Relaxed surfaces of InSn2Sb (R3m)

Miller indices refer to the conventional cell with roughly a = 4.6 Å, c = 22.6 Å. A slab's termination, or an adsorbate's site, needn't be the most stable one. Unless it was free, the lattice is the bulk crystal's, which may come from another functional.

A (21-37) slab (8 In, 8 Sb and 16 Sn atoms), relaxed in r2SCAN+rVV10 with the first 12 atoms held:
32
Lattice="10.335 0 0 -3.1213 9.8524 0 0 0 24.7905" pbc="T T F"
Sn 9.286 2.93 10.601
Sb 4.11 4.558 10.775
In -1.049 9.416 11.277
Sn 7.225 1.196 11.455
Sn 2.043 6.071 11.97
Sb 7.202 7.699 12.144
In 5.164 2.705 12.646
Sn -0.018 4.337 12.824
Sn 5.135 9.213 13.339
Sb 3.08 0.988 13.513
In 8.255 5.847 14.016
Sn 3.074 7.479 14.193
Sn 6.05 2.216 7.183
Sb 4.853 7.922 7.811
In 7.441 8.896 8.084
Sn -0.975 6.726 8.235
Sn 7.8 4.338 8.629
In 3.663 2.629 8.713
Sn 3.11 9.792 9.1
Sb 1.087 1.452 9.314
In 6.111 6.372 9.878
Sn 1.014 7.916 10.012
Sn 1.082 2.577 14.801
Sb 6.087 4.185 14.891
In 0.937 8.971 15.43
Sn 9.361 0.75 15.644
In 6.816 1.823 16.318
Sn 4.424 6.077 16.405
Sb -0.893 6.971 16.39
Sn 6.847 7.935 16.36
Sn 3.343 3.288 16.503
Sb 4.532 0.921 17.649

A (11-29) slab (14 In, 14 Sb and 28 Sn atoms), relaxed in r2SCAN+rVV10 with the first 20 atoms held:
56
Lattice="10.335 0 0 2.0611 15.8545 0 0 0 26.2511" pbc="T T F"
Sn 10.347 2.686 11.208
Sn 11.377 10.613 11.208
Sb 4.14 6.18 11.416
Sb 5.17 14.107 11.416
In 4.163 0.802 12.072
In 5.193 8.73 12.072
Sn 8.285 4.297 12.275
Sn 9.316 12.224 12.275
Sn 9.316 6.85 12.909
Sn 10.347 14.777 12.909
Sb 2.079 2.417 13.118
Sb 3.109 10.344 13.118
In 3.132 4.967 13.773
In 4.163 12.894 13.773
Sn 6.224 0.534 13.976
Sn 7.255 8.462 13.976
Sn 7.255 3.087 14.611
Sn 8.285 11.015 14.611
Sb 1.048 6.581 14.819
Sb 2.079 14.509 14.819
Sn 4.888 15.249 7.227
Sb 7.462 13.928 7.75
Sn 3.8 9.123 7.765
Sb 8.167 5.238 7.995
Sn 2.418 2.006 8.461
Sn 0.677 4.425 8.935
In 6.719 0.1 9.108
In 8.109 7.82 9.114
Sn 2.813 11.437 9.199
Sn 2.342 6.868 9.318
Sn 3.177 14.318 9.375
Sb 6.047 9.808 9.577
Sb 4.989 2.284 9.709
In 7.252 12.511 10.235
In 6.389 4.716 10.262
Sn 9.274 0.078 10.478
Sn 10.469 8.06 10.63
In 1.146 1.184 15.521
In 2.035 9.189 15.528
Sn 6.127 12.497 15.743
Sn 5.042 4.454 15.838
Sn 6.101 7.121 16.264
Sn 7.356 15.019 16.285
Sb 9.273 2.749 16.642
Sb 10.368 10.924 16.595
In 9.62 5.564 16.77
Sn 4.336 9.196 17.171
In 11.425 13.582 17.328
Sn 3.193 0.71 17.47
Sn 4.077 13.847 17.856
In 6.976 1.715 18.117
In 8.215 9.774 18.068
Sn 5.736 11.338 18.434
Sn 4.516 3.203 18.467
Sb 7.922 6.969 18.488
Sb 9.128 14.756 18.518

A (1 2 -3 11) slab (9 In, 9 Sb and 18 Sn atoms), relaxed in r2SCAN+rVV10 with the first 14 atoms held:
36
Lattice="10.335 0 0 5.1527 11.0706 0 0 0 24.853" pbc="T T F"
Sn 7.255 2.396 10.372
Sb 13.444 8.173 10.825
In 5.193 10.09 10.993
Sn 6.224 4.799 11.442
Sn 8.285 6.726 11.591
Sb 9.322 1.433 12.044
In 11.406 3.35 12.212
Sn 7.255 9.13 12.66
Sn 9.316 11.057 12.809
Sb 10.353 5.764 13.262
In 12.437 7.68 13.43
Sn 3.133 2.39 13.878
Sn 5.194 4.317 14.028
Sb 11.383 10.095 14.481
Sb 5.715 5.662 7.262
Sn 7.649 3.397 7.623
In 6.999 7.997 8.155
Sb 5.756 10.555 8.216
Sn 9.865 4.802 8.691
Sn 11.854 9.323 8.71
In 2.749 1.049 9.109
Sn 9.612 7.581 9.176
Sb 2.053 3.838 9.546
In 4.246 5.8 9.69
Sn 5.28 0.305 10.206
In 8.166 1.131 14.649
Sn 4.079 6.707 15.168
Sn 6.311 8.556 15.291
Sn 0.353 0.199 15.706
In 8.88 5.204 15.71
Sb 6.915 3.23 16.039
Sn 2.387 1.947 16.624
In 10.758 8.256 16.593
Sn 11.562 4.565 16.699
Sb 8.11 7.519 17.217
Sn 12.997 6.76 17.701

A (2 1 -3 13) slab (9 In, 9 Sb and 18 Sn atoms), relaxed in r2SCAN+rVV10 with the first 14 atoms held:
36
Lattice="10.335 0 0 3.0916 11.8131 0 0 0 24.1842" pbc="T T F"
Sn 10.347 1.8 10.163
Sb 6.201 9.196 10.596
In 6.224 3.781 10.721
Sn 12.408 11.178 11.159
Sn 2.073 5.769 11.305
Sb 5.17 1.352 11.737
In 8.285 7.749 11.863
Sn 1.042 3.334 12.301
Sn 4.134 9.737 12.447
Sb 7.232 5.32 12.879
In 10.346 11.718 13.005
Sn 3.103 7.302 13.443
Sn 3.103 1.893 13.589
Sb 9.293 9.289 14.021
Sb 3.373 10.112 7.277
Sn 9.47 5.239 7.62
Sn 6.679 0.21 7.654
In 1.607 3.732 7.944
Sb 1.829 0.711 8.257
Sn 8.074 2.844 8.745
In 4.402 7.961 8.806
Sn 11.287 9.844 8.928
Sb 4.004 5.134 9.286
In 7.46 11.604 9.437
Sn 10.287 7.124 9.85
In 9.393 4.093 14.303
Sn 5.047 11.282 14.689
Sn 5.297 5.881 14.852
Sb 7.939 1.53 15.266
In 11.434 7.973 15.367
Sn 4.959 2.983 15.519
In 12.632 10.789 15.75
Sn 7.513 10.448 15.99
Sn 7.479 7.524 16.098
Sb 9.811 5.914 16.578
Sn 5.916 0.954 17.349

A (2 0 -2 11) slab (16 In, 16 Sb and 32 Sn atoms), relaxed in r2SCAN+rVV10 with the first 22 atoms held:
64
Lattice="9.2306 0 0 -2.3077 21.0529 0 0 0 25.818" pbc="T T F"
Sn 0 7.6 10.946
Sn 4.615 7.6 10.946
In 0 14.711 11.474
In 4.615 14.711 11.474
Sb 0 3.024 11.672
Sb 4.615 3.024 11.672
Sn 0 10.129 12.205
Sn 4.615 10.129 12.205
Sn 2.308 19.517 12.381
Sn 6.923 19.517 12.381
In 0 5.576 12.909
In 4.615 5.576 12.909
Sb 2.308 14.941 13.107
Sb 6.923 14.941 13.107
Sn 0 0.994 13.64
Sn 4.615 0.994 13.64
Sn 2.308 10.382 13.816
Sn 6.923 10.382 13.816
In 2.308 17.493 14.344
In 6.923 17.493 14.344
Sb 2.308 5.806 14.541
Sb 6.923 5.806 14.541
Sb 7.807 9.278 7.212
Sb 1.458 9.563 7.222
Sn 6.858 16.999 7.494
Sn 7.715 4.751 8.164
In 6.882 19.873 8.219
Sb 2.544 0.059 8.615
In 2.107 12.14 8.555
Sn 2.208 15.366 8.588
Sb 6.644 0.094 8.652
Sn 1.236 4.936 8.829
In 6.918 11.18 9.032
Sn 2.251 7.612 9.24
Sn 7.002 7.324 9.266
Sn -0.212 16.686 9.41
Sn 4.675 16.659 9.398
In 2.318 2.528 9.994
In 6.956 2.604 9.988
Sb 4.518 12.113 10.177
Sb -0.071 12.208 10.35
Sn 0.052 19.23 10.727
Sn 4.553 19.221 10.722
Sn 2.14 12.93 15.121
Sn 6.941 12.905 15.094
Sn 2.347 1.349 15.34
Sn 6.886 1.431 15.304
In 2.168 8.342 15.795
In 7.039 8.342 15.807
Sb 0.01 17.522 16.092
Sb 4.615 17.468 16.057
Sn 4.569 13.416 16.592
Sn 2.537 3.941 16.674
Sn 6.671 3.976 16.704
In -1.008 20.135 16.689
In 5.359 20.126 16.66
Sn -0.06 12.603 16.977
Sn 0 5.174 17.213
Sn -1.186 15.204 17.243
Sb 4.599 7.896 17.335
Sb -0.007 7.988 17.629
In 4.606 10.668 17.603
Sn 5.312 15.697 18.288
Sn 4.583 5.076 18.478

A (12-32) slab (7 In, 7 Sb and 14 Sn atoms), relaxed in r2SCAN+rVV10 with the first 12 atoms held:
28
Lattice="9.2472 0 0 -2.3367 10.0674 0 0 0 23.6999" pbc="T T F"
Sn 6.931 2.648 10.165
In 2.291 2.659 10.168
Sn -0.013 4.241 10.54
Sb 4.62 4.234 10.538
Sn 2.291 9.007 11.662
In 6.898 9.018 11.665
Sb 2.317 0.526 12.036
Sn 6.931 0.532 12.037
Sn -0.013 5.298 13.16
In 4.595 5.309 13.162
Sn 2.291 6.891 13.535
Sb 6.924 6.884 13.533
Sn 6.906 2.078 7.318
Sb 2.419 1.855 7.417
Sn 4.716 0.344 7.922
In -0.027 0.469 7.889
Sn -0.104 6.018 8.243
Sn 2.006 7.841 9.031
Sb 7.088 7.925 9.02
In 4.571 6.711 9.183
Sn -0.073 2.859 14.546
In 2.524 1.631 14.674
Sn 6.63 1.584 14.699
Sb 4.589 3.45 15.305
Sn 2.38 8.618 15.746
In 6.89 8.714 15.708
Sb 0.06 9.748 16.783
Sn 4.594 9.879 16.999

A (2 1 -3 10) slab (9 In, 9 Sb and 18 Sn atoms), relaxed in r2SCAN+rVV10 with the first 16 atoms held:
36
Lattice="9.2472 0 0 -2.3035 11.9917 0 0 0 25.3548" pbc="T T F"
Sn 0.013 7.996 10.635
Sb 4.627 7.994 10.642
In 6.956 3.113 10.942
Sn 2.316 3.109 10.952
Sn 2.316 0.445 11.892
Sb 6.93 0.443 11.899
Sn 2.316 7.55 12.21
In 6.956 7.553 12.199
Sn 2.316 4.886 13.15
Sb 6.93 4.884 13.156
In 0.012 0.002 13.456
Sn 4.62 -0.001 13.467
Sn 2.316 9.327 14.407
Sb 6.93 9.325 14.413
In 0.012 4.443 14.713
Sn 4.62 4.44 14.724
Sn 8.728 1.992 7.065
In 5.997 1.436 7.936
Sb 2.432 10.885 7.882
Sn -0.398 6.366 8.231
Sn -2.234 11.711 8.613
In 6.074 6.029 9.068
Sb 4.614 3.564 9.267
Sn -0.01 3.704 9.395
In 4.634 10.61 9.67
Sn 0.216 10.697 9.658
Sn 4.537 1.817 15.672
Sb -0.153 1.676 15.794
In 0.069 8.854 16.035
Sn 4.588 9.234 16.1
Sn 3.48 6.562 16.297
In 2.276 0.649 16.858
Sn 6.716 0.602 16.944
Sb 0.733 6.175 16.925
Sb 0.591 10.436 18.388
Sn 3.568 10.427 18.631
